Relaxed structures: P63/mmc MoS2(0001) on P41212 SiO2(101)

9 cells of MoS2(0001) on 2 of SiO2(101), with [11-20] along [1-1-1]; the film is strained by +4.0% and +2.5% in the plane and −1.2% along its normal. The learned potential PET-MAD placed the film on the substrate, for up to three pairs of terminations. DFT then relaxed up to 6 Å on each side of the interface, with the rest of the substrate held and the rest of the film rigid, and the same atoms of each slab alone.

The strained slab of P63/mmc MoS2(0001) alone (36 Mo and 72 S atoms), relaxed in r2SCAN+rVV10:
108
Lattice="4.9536 8.4577 0 -4.9536 8.4577 0 0 0 34.56" pbc="T T F"
S 1.448 2.753 6.584
S -0.204 5.572 6.584
S 3.099 5.572 6.584
S -1.855 8.391 6.584
S 1.448 8.391 6.584
S 4.75 8.391 6.584
S -0.204 11.21 6.583
S 3.099 11.21 6.584
S 1.448 14.03 6.584
Mo -0.204 1.817 8.106
Mo -1.855 4.636 8.106
Mo 1.448 4.636 8.106
Mo -3.506 7.455 8.106
Mo -0.204 7.455 8.106
Mo 3.099 7.455 8.106
Mo -1.855 10.274 8.106
Mo 1.447 10.274 8.106
Mo -0.204 13.094 8.106
S 1.448 2.753 9.629
S -0.204 5.572 9.629
S 3.099 5.572 9.629
S -1.855 8.391 9.629
S 1.448 8.391 9.629
S 4.75 8.391 9.629
S -0.204 11.21 9.629
S 3.099 11.21 9.629
S 1.448 14.03 9.629
S -0.204 1.822 12.69
S -1.856 4.642 12.69
S 1.447 4.642 12.69
S -3.507 7.461 12.69
S -0.205 7.461 12.69
S 3.098 7.461 12.69
S -1.856 10.28 12.69
S 1.447 10.28 12.69
S -0.204 13.099 12.69
Mo 1.446 2.759 14.217
Mo -0.205 5.578 14.217
Mo 3.097 5.578 14.217
Mo -1.856 8.398 14.217
Mo 1.446 8.398 14.217
Mo 4.748 8.398 14.217
Mo -0.205 11.217 14.217
Mo 3.097 11.217 14.217
Mo 1.446 14.036 14.217
S -0.207 1.823 15.746
S -1.858 4.643 15.746
S 1.445 4.643 15.746
S -3.509 7.462 15.746
S -0.207 7.462 15.746
S 3.096 7.462 15.746
S -1.858 10.281 15.746
S 1.444 10.281 15.746
S -0.207 13.1 15.746
S 1.451 2.757 18.815
S -0.201 5.576 18.815
S 3.102 5.576 18.815
S -1.852 8.395 18.815
S 1.451 8.395 18.815
S 4.753 8.395 18.815
S -0.201 11.214 18.815
S 3.102 11.214 18.815
S 1.451 14.034 18.815
Mo -0.2 1.82 20.342
Mo -1.851 4.639 20.342
Mo 1.451 4.639 20.342
Mo -3.503 7.458 20.342
Mo -0.2 7.458 20.342
Mo 3.102 7.458 20.342
Mo -1.851 10.277 20.342
Mo 1.451 10.277 20.342
Mo -0.2 13.097 20.342
S 1.451 2.757 21.869
S -0.2 5.576 21.869
S 3.102 5.576 21.869
S -1.852 8.395 21.869
S 1.451 8.395 21.869
S 4.753 8.395 21.869
S -0.2 11.215 21.869
S 3.102 11.215 21.869
S 1.451 14.034 21.869
S -0.198 1.818 24.906
S -1.849 4.638 24.906
S 1.453 4.638 24.906
S -3.5 7.457 24.906
S -0.198 7.457 24.906
S 3.105 7.457 24.906
S -1.849 10.276 24.906
S 1.453 10.276 24.906
S -0.198 13.095 24.906
Mo 1.453 2.756 26.435
Mo -0.198 5.575 26.435
Mo 3.104 5.575 26.435
Mo -1.849 8.394 26.435
Mo 1.453 8.394 26.435
Mo 4.755 8.394 26.435
Mo -0.198 11.214 26.435
Mo 3.104 11.214 26.435
Mo 1.453 14.033 26.435
S -0.198 1.82 27.963
S -1.85 4.639 27.963
S 1.453 4.639 27.963
S -3.501 7.458 27.963
S -0.198 7.458 27.963
S 3.104 7.458 27.963
S -1.849 10.277 27.963
S 1.453 10.277 27.963
S -0.198 13.097 27.963
